Relaxed structures from a DFT study of the ligand transfer F* + BCl3 → Cl* + BFCl2, which hands Cl to a top In atom (originally bonded to 3 O and 3 F) on fluorinated bixbyite In2O3(111), with 3.4 F per nm²

They can include metastable forms and reference structures, such as a clean host or a free molecule. Learned potentials proposed many of the starting structures, and made any amorphous part.

A slab (F12In48O66), relaxed in r2SCAN+rVV10 with the first 43 atoms held:
126
Lattice="14.3236 0 0 -7.1618 12.4046 0 0 0 25" pbc="T T F"
F 4.151 0.143 6.001
F 12.12 3.526 6
F 5.206 8.733 6
F -0.077 6.39 6.285
F 1.662 9.144 6.285
F -1.592 9.274 6.285
O 3.451 6.006 6.653
O -3.689 6.41 6.653
O 0.23 12.391 6.653
O 8.844 3.03 6.839
O 5.36 3.228 6.839
O 7.274 6.145 6.839
O 10.521 0.148 6.889
O 2.026 3.216 6.889
O 8.93 9.039 6.889
In -1.907 5.341 7.19
In 3.485 8.084 7.189
In -1.586 11.382 7.19
In 3.672 1.929 7.34
In 7.034 1.99 7.258
In 10.812 2.217 7.339
In 9.079 5.097 7.258
In 5.366 5.315 7.258
In 6.993 8.256 7.339
In -0.003 8.269 7.433
In 1.715 5.209 7.535
In -3.512 8.311 7.536
In 1.789 11.287 7.535
In 0.351 2.24 7.654
In -5.401 10.977 7.654
In 5.042 11.591 7.654
O 1.878 0.639 7.798
O 12.827 1.309 7.797
O 6.772 10.455 7.797
O -0.246 4.362 8.107
O 3.502 10.012 8.106
O -3.265 10.432 8.107
O 5.278 0.785 8.201
O 11.001 4.179 8.202
O 5.2 7.438 8.201
O -1.668 7.31 8.318
O 1.661 7.307 8.317
O -0.001 10.191 8.318
O 7.312 2.246 9.329
O 5.448 4.946 9.329
O 8.719 5.21 9.329
O 10.554 1.845 9.535
O 3.48 2.339 9.536
O 7.444 8.218 9.535
O 1.934 4.873 9.707
O -3.912 8.29 9.707
O 1.97 11.644 9.707
O 0.293 2.021 9.833
O -5.561 11.137 9.833
O 5.26 11.649 9.833
In 2.06 0.867 10.153
In 5.42 1.286 10.209
In 12.538 1.351 10.154
In 10.496 4.052 10.209
In 5.562 7.064 10.209
In 6.88 10.184 10.153
In 0 4.138 10.312
In -3.582 10.332 10.312
In 3.574 10.337 10.312
In 7.159 4.134 10.368
In 8.758 1.205 10.465
In 3.823 4.215 10.465
In 1.782 6.921 10.471
In 8.897 6.983 10.465
In -2.063 7.397 10.471
In 0.273 10.489 10.471
O -0.296 6.249 10.789
O 1.893 9.025 10.789
O -1.605 9.533 10.789
O -1.926 3.396 10.932
O 5.18 9.039 10.931
O -3.261 12.372 10.931
O 6.878 0.046 11.127
O 10.841 5.935 11.127
O 3.759 6.422 11.126
O 5.598 3.041 11.38
O 8.887 3.328 11.38
O 6.994 6.033 11.38
O 1.662 0.966 12.297
O 12.651 0.958 12.296
O 7.163 10.479 12.296
O 9.125 0.846 12.465
O 0.255 3.93 12.516
O 3.329 4.076 12.465
O 9.024 7.48 12.465
O -3.889 10.216 12.516
O 3.626 10.661 12.515
O 1.487 6.97 12.826
O -1.873 7.628 12.827
O 0.378 10.209 12.826
In -0.353 6.031 12.974
In 2.11 9.085 12.974
In -1.765 9.691 12.974
In -1.705 3.058 13.1
In 5.361 9.399 13.099
In -3.663 12.35 13.099
In 14.321 -0.001 13.162
In 7.333 0.01 13.323
In 3.5 6.046 13.323
In 10.644 6.347 13.323
In 10.841 0.183 13.443
In 1.897 2.922 13.443
In 8.741 9.298 13.443
In 8.96 2.958 13.461
In 5.241 3.163 13.461
In 7.278 6.282 13.461
O -2.023 5.055 13.746
O 3.791 8.126 13.746
O -1.775 11.627 13.746
O 7.055 2.114 13.873
O 8.961 5.054 13.873
O 5.463 5.234 13.873
O 3.668 1.841 14.005
O 10.892 2.257 14.006
O 6.919 8.305 14.006
F 0.052 1.885 14.324
F -5.561 11.411 14.324
F 5.498 11.51 14.324
F 2.175 4.752 14.639
F -4.139 8.143 14.639
F 1.955 11.913 14.639

A slab (BCl3F12In48O66), relaxed in r2SCAN+rVV10 with the first 43 atoms held:
130
Lattice="14.3236 0 0 -7.1618 12.4046 0 0 0 25" pbc="T T F"
F 4.151 0.143 6.001
F 12.12 3.526 6
F 5.206 8.733 6
F -0.077 6.39 6.285
F 1.662 9.144 6.285
F -1.592 9.274 6.285
O 3.451 6.006 6.653
O -3.689 6.41 6.653
O 0.23 12.391 6.653
O 8.844 3.03 6.839
O 5.36 3.228 6.839
O 7.274 6.145 6.839
O 10.521 0.148 6.889
O 2.026 3.216 6.889
O 8.93 9.039 6.889
In -1.907 5.341 7.19
In 3.485 8.084 7.189
In -1.586 11.382 7.19
In 3.672 1.929 7.34
In 7.034 1.99 7.258
In 10.812 2.217 7.339
In 9.079 5.097 7.258
In 5.366 5.315 7.258
In 6.993 8.256 7.339
In -0.003 8.269 7.433
In 1.715 5.209 7.535
In -3.512 8.311 7.536
In 1.789 11.287 7.535
In 0.351 2.24 7.654
In -5.401 10.977 7.654
In 5.042 11.591 7.654
O 1.878 0.639 7.798
O 12.827 1.309 7.797
O 6.772 10.455 7.797
O -0.246 4.362 8.107
O 3.502 10.012 8.106
O -3.265 10.432 8.107
O 5.278 0.785 8.201
O 11.001 4.179 8.202
O 5.2 7.438 8.201
O -1.668 7.31 8.318
O 1.661 7.307 8.317
O -0.001 10.191 8.318
O 7.309 2.26 9.324
O 5.47 4.968 9.342
O 8.72 5.237 9.336
O 10.541 1.835 9.525
O 3.488 2.35 9.533
O 7.46 8.218 9.565
O 1.948 4.876 9.701
O -3.916 8.289 9.733
O 1.961 11.639 9.703
O 0.291 2.02 9.822
O -5.56 11.133 9.834
O 5.251 11.651 9.825
In 2.063 0.873 10.142
In 12.533 1.355 10.13
In 6.87 10.193 10.131
In 5.417 1.295 10.209
In 10.48 4.022 10.189
In 5.584 7.072 10.213
In 0.005 4.137 10.302
In -3.573 10.335 10.329
In 3.558 10.335 10.305
In 7.176 4.148 10.37
In 8.742 1.196 10.457
In 3.836 4.226 10.463
In 1.789 6.921 10.468
In 8.913 6.999 10.548
In -2.058 7.404 10.482
In 0.255 10.485 10.479
O -0.292 6.243 10.77
O 1.883 9.024 10.789
O -1.615 9.54 10.821
O -1.93 3.392 10.919
O 5.172 9.048 10.917
O -3.27 12.377 10.926
O 6.877 0.053 11.106
O 10.815 5.904 11.09
O 3.776 6.433 11.126
O 5.611 3.057 11.379
O 8.884 3.313 11.377
O 7.058 6.076 11.407
O 12.625 0.947 12.264
O 1.655 1.004 12.267
O 7.138 10.508 12.272
O 9.107 0.832 12.46
O 0.28 3.928 12.478
O 3.352 4.093 12.465
O -3.909 10.212 12.549
O 3.601 10.66 12.504
O 9.16 7.492 12.661
O 1.488 6.968 12.808
O -1.924 7.56 12.751
O 0.359 10.204 12.825
In -0.34 6.022 12.959
In 2.083 9.083 12.98
In -1.768 9.652 13.05
In -0.022 0.042 13.122
In -1.681 3.011 13.082
In 5.317 9.409 13.079
In -3.674 12.369 13.096
In 10.692 6.125 13.238
In 7.31 0.003 13.313
In 3.505 6.057 13.324
In 10.821 0.169 13.447
In 1.905 2.941 13.425
In 8.651 9.39 13.395
In 8.946 2.904 13.457
In 5.24 3.166 13.462
In 7.291 6.271 13.5
O -1.961 4.976 13.743
O -1.79 11.661 13.683
O 3.767 8.134 13.755
O 7.038 2.102 13.877
O 8.949 4.991 13.853
O 5.472 5.24 13.88
O 6.882 8.307 13.93
O 3.655 1.86 14.005
O 10.89 2.237 13.992
F 0.005 1.917 14.294
F 5.485 11.508 14.295
F -5.609 11.558 14.278
F 2.166 4.773 14.621
F 1.942 11.903 14.634
F -3.472 6.969 15.384
Cl -1.624 8.93 15.642
Cl -4.684 9.304 15.863
B -3.251 8.081 16.189
Cl -3.165 7.685 17.926

A slab (BCl3F12In48O66), relaxed in r2SCAN+rVV10 with the first 43 atoms held:
130
Lattice="14.3236 0 0 -7.1618 12.4046 0 0 0 25" pbc="T T F"
F 4.151 0.143 6.001
F 12.12 3.526 6
F 5.206 8.733 6
F -0.077 6.39 6.285
F 1.662 9.144 6.285
F -1.592 9.274 6.285
O 3.451 6.006 6.653
O -3.689 6.41 6.653
O 0.23 12.391 6.653
O 8.844 3.03 6.839
O 5.36 3.228 6.839
O 7.274 6.145 6.839
O 10.521 0.148 6.889
O 2.026 3.216 6.889
O 8.93 9.039 6.889
In -1.907 5.341 7.19
In 3.485 8.084 7.189
In -1.586 11.382 7.19
In 3.672 1.929 7.34
In 7.034 1.99 7.258
In 10.812 2.217 7.339
In 9.079 5.097 7.258
In 5.366 5.315 7.258
In 6.993 8.256 7.339
In -0.003 8.269 7.433
In 1.715 5.209 7.535
In -3.512 8.311 7.536
In 1.789 11.287 7.535
In 0.351 2.24 7.654
In -5.401 10.977 7.654
In 5.042 11.591 7.654
O 1.878 0.639 7.798
O 12.827 1.309 7.797
O 6.772 10.455 7.797
O -0.246 4.362 8.107
O 3.502 10.012 8.106
O -3.265 10.432 8.107
O 5.278 0.785 8.201
O 11.001 4.179 8.202
O 5.2 7.438 8.201
O -1.668 7.31 8.318
O 1.661 7.307 8.317
O -0.001 10.191 8.318
O 7.335 2.226 9.338
O 5.465 4.942 9.322
O 8.726 5.178 9.342
O 3.476 2.351 9.524
O 7.453 8.206 9.533
O 10.545 1.831 9.565
O 1.934 4.883 9.702
O -3.915 8.277 9.702
O 1.967 11.648 9.732
O 0.302 2.032 9.823
O -5.564 11.139 9.825
O 5.256 11.65 9.831
In 2.064 0.87 10.132
In 12.554 1.36 10.118
In 6.881 10.18 10.142
In 5.407 1.306 10.194
In 10.492 4.03 10.213
In 5.575 7.056 10.206
In 0.006 4.153 10.305
In -3.585 10.328 10.303
In 3.569 10.32 10.32
In 7.165 4.109 10.371
In 3.823 4.231 10.451
In 1.788 6.939 10.478
In 8.901 6.966 10.463
In -2.064 7.392 10.469
In 0.274 10.488 10.49
In 8.76 1.18 10.553
O -0.292 6.259 10.789
O 1.896 9.03 10.823
O -1.611 9.534 10.777
O -1.916 3.401 10.917
O 5.192 9.038 10.914
O -3.263 12.374 10.918
O 6.867 0.085 11.122
O 10.841 5.916 11.126
O 3.766 6.418 11.102
O 5.578 3.055 11.365
O 8.897 3.25 11.41
O 7.004 6.011 11.379
O 1.665 0.989 12.269
O 12.712 0.978 12.25
O 7.18 10.473 12.281
O 0.268 3.952 12.505
O 3.323 4.099 12.455
O 9.026 7.452 12.466
O -3.911 10.195 12.478
O 3.645 10.674 12.517
O 9.08 0.719 12.659
O 1.493 6.985 12.825
O -1.874 7.626 12.812
O 0.348 10.283 12.773
In -0.34 6.053 12.98
In -1.783 9.684 12.964
In -1.672 3.089 13.081
In 2.08 9.103 13.054
In 5.381 9.388 13.08
In -7.121 12.403 13.139
In -3.715 12.353 13.081
In 7.141 0.066 13.289
In 10.99 0.212 13.334
In 3.504 6.068 13.31
In 10.652 6.337 13.323
In 1.897 2.945 13.447
In 5.199 3.208 13.444
In 8.751 9.28 13.429
In 8.953 2.945 13.503
In 7.282 6.276 13.462
O 3.832 8.119 13.675
O -1.881 11.607 13.745
O 7.005 2.178 13.823
O -2.006 5.067 13.754
O 10.921 2.257 13.946
O 8.967 5.038 13.879
O 5.458 5.26 13.874
O 3.654 1.853 13.99
O 6.94 8.305 14.003
F 0.057 1.9 14.3
F -5.519 11.432 14.302
F 5.584 11.552 14.29
F 2.175 4.766 14.633
F -4.115 8.141 14.622
F 3.055 11.427 15.207
Cl 1.45 9.32 15.663
Cl 0.631 12.29 15.886
B 2.057 11.079 16.133
Cl 2.636 11.103 17.821

A slab (ClF11In48O66), relaxed in r2SCAN+rVV10 with the first 43 atoms held:
126
Lattice="14.3236 0 0 -7.1618 12.4046 0 0 0 25" pbc="T T F"
F 4.151 0.143 6.001
F 12.12 3.526 6
F 5.206 8.733 6
F -0.077 6.39 6.285
F 1.662 9.144 6.285
F -1.592 9.274 6.285
O 3.451 6.006 6.653
O -3.689 6.41 6.653
O 0.23 12.391 6.653
O 8.844 3.03 6.839
O 5.36 3.228 6.839
O 7.274 6.145 6.839
O 10.521 0.148 6.889
O 2.026 3.216 6.889
O 8.93 9.039 6.889
In -1.907 5.341 7.19
In 3.485 8.084 7.189
In -1.586 11.382 7.19
In 3.672 1.929 7.34
In 7.034 1.99 7.258
In 10.812 2.217 7.339
In 9.079 5.097 7.258
In 5.366 5.315 7.258
In 6.993 8.256 7.339
In -0.003 8.269 7.433
In 1.715 5.209 7.535
In -3.512 8.311 7.536
In 1.789 11.287 7.535
In 0.351 2.24 7.654
In -5.401 10.977 7.654
In 5.042 11.591 7.654
O 1.878 0.639 7.798
O 12.827 1.309 7.797
O 6.772 10.455 7.797
O -0.246 4.362 8.107
O 3.502 10.012 8.106
O -3.265 10.432 8.107
O 5.278 0.785 8.201
O 11.001 4.179 8.202
O 5.2 7.438 8.201
O -1.668 7.31 8.318
O 1.661 7.307 8.317
O -0.001 10.191 8.318
O 7.311 2.246 9.328
O 5.448 4.947 9.328
O 8.719 5.21 9.328
O 10.556 1.842 9.539
O 3.479 2.341 9.533
O 7.444 8.221 9.538
O 1.934 4.873 9.706
O -3.912 8.288 9.704
O 1.971 11.645 9.708
O 0.29 2.019 9.835
O -5.563 11.137 9.836
O 5.263 11.648 9.836
In 2.06 0.868 10.15
In 5.417 1.287 10.209
In 12.539 1.345 10.168
In 10.498 4.049 10.209
In 5.564 7.063 10.206
In 6.881 10.187 10.163
In -0.001 4.137 10.311
In -3.579 10.332 10.309
In 3.576 10.343 10.318
In 7.158 4.135 10.365
In 8.756 1.206 10.462
In 3.822 4.216 10.461
In 1.782 6.922 10.47
In 8.898 6.982 10.461
In -2.063 7.396 10.469
In 0.273 10.489 10.471
O -0.297 6.249 10.784
O 1.901 9.028 10.789
O -1.603 9.531 10.784
O -1.927 3.387 10.938
O 5.182 9.037 10.935
O -3.263 12.373 10.93
O 6.874 0.046 11.125
O 10.844 5.93 11.124
O 3.76 6.424 11.124
O 5.595 3.044 11.377
O 8.883 3.33 11.376
O 6.995 6.033 11.378
O 12.653 0.941 12.326
O 1.668 0.977 12.291
O 7.15 10.492 12.319
O 9.109 0.849 12.464
O 0.256 3.938 12.509
O 3.328 4.08 12.461
O 9.032 7.48 12.459
O -3.885 10.208 12.501
O 3.643 10.67 12.53
O 1.485 6.974 12.819
O -1.872 7.627 12.822
O 0.376 10.209 12.819
In -0.352 6.033 12.97
In 2.109 9.088 12.973
In -1.766 9.689 12.969
In -1.706 3.062 13.106
In 5.36 9.358 13.098
In -3.662 12.349 13.1
In 0.028 0.02 13.177
In 7.315 0.016 13.323
In 3.496 6.044 13.32
In 10.648 6.348 13.32
In 1.899 2.933 13.445
In 8.748 9.296 13.438
In 10.798 0.201 13.468
In 8.946 2.97 13.457
In 5.235 3.167 13.458
In 7.281 6.274 13.459
O 3.781 8.116 13.75
O -1.781 11.621 13.748
O -2.02 5.058 13.75
O 7.046 2.123 13.872
O 8.963 5.059 13.876
O 5.461 5.237 13.871
O 3.668 1.844 14.003
O 10.874 2.283 13.993
O 6.932 8.289 14.001
F 0.081 1.929 14.328
F -5.49 11.424 14.31
F 2.177 4.762 14.638
F -4.135 8.148 14.636
F 1.89 11.934 14.648
Cl 5.508 11.496 14.955
